Relaxed structures: R-3m KHoS2(0001) on R-3m NaHoS2(0001)

2 cells of KHoS2(0001) on 2 of NaHoS2(0001), with [11-20] along [11-20]; the film is strained by −1.7% and −1.7% in the plane and +1.3% along its normal. The learned potential PET-MAD placed the film on the substrate, for up to three pairs of terminations. DFT then relaxed up to 6 Å on each side of the interface, with the rest of the substrate held and the rest of the film rigid, and the same atoms of each slab alone.

The interface (12 Ho, 6 K, 6 Na and 24 S atoms), relaxed in r2SCAN+rVV10:
48
Lattice="-1.9662 3.4056 0 -5.8987 -3.4056 0 0 0 56" pbc="T T F"
Na -3.961 -0.016 7.391
S -1.977 -1.142 8.748
S -5.894 -1.13 8.805
Ho -3.954 -2.283 10.332
Ho -1.949 1.143 10.273
S -3.913 0.013 11.822
S -0.021 -0.011 11.825
Na -5.899 -1.135 13.603
Na -1.966 -1.135 13.603
S -3.932 -2.27 15.372
S -1.966 1.135 15.372
Ho -3.932 0 16.878
Ho 0 0 16.878
S -5.899 -1.135 18.384
S -1.966 -1.135 18.384
Na -3.932 -2.27 20.153
Na -1.966 1.135 20.153
S -3.95 -0.007 21.927
S -5.887 -3.396 21.953
Ho -1.974 -1.137 23.421
Ho -5.898 -1.132 23.467
S -2.004 1.117 24.918
S -3.903 -2.25 24.978
Na -3.949 0 26.952
K -0.017 -0.006 26.955
S -2.03 -1.165 28.927
S -5.896 -1.127 28.987
Ho -2.002 1.121 30.439
Ho -3.96 -2.28 30.482
S -0.046 -0.02 31.95
S -3.95 -0.003 31.974
K -5.93 -1.147 34.136
K -1.998 -1.147 34.136
S -3.965 -2.283 36.316
S -1.998 1.122 36.316
Ho -3.963 -0.012 37.819
Ho -0.031 -0.012 37.819
S -5.93 -1.147 39.323
S -1.997 -1.147 39.323
K -3.964 -2.282 41.501
K -1.998 1.123 41.501
S -3.953 -0.006 43.647
S -0.044 -0.019 43.651
Ho -2.013 -1.159 45.193
Ho -5.915 -1.14 45.16
S -3.963 -2.28 46.683
S -1.996 1.124 46.708
K -0.009 -0.003 48.58

The strained slab of R-3m KHoS2(0001) alone (6 Ho, 6 K and 12 S atoms), relaxed in r2SCAN+rVV10:
24
Lattice="-1.9662 3.4056 0 -5.8987 -3.4056 0 0 0 34.56" pbc="T T F"
K -0.051 -0.023 6.57
S -2.007 -1.152 8.423
S -5.93 -1.147 8.408
Ho -3.95 -2.275 9.909
Ho -2.02 1.111 9.93
S -3.979 -0.02 11.425
S -0.027 -0.009 11.42
K -5.935 -1.149 13.598
K -2.002 -1.149 13.598
S -3.969 -2.285 15.778
S -2.003 1.121 15.778
Ho -3.968 -0.013 17.281
Ho -0.036 -0.013 17.281
S -5.934 -1.148 18.785
S -2.002 -1.148 18.785
K -3.969 -2.284 20.963
K -2.002 1.122 20.963
S -3.958 -0.008 23.109
S -0.049 -0.021 23.113
Ho -5.92 -1.142 24.622
Ho -2.017 -1.16 24.655
S -3.967 -2.282 26.145
S -2.001 1.122 26.17
K -0.013 -0.005 28.042
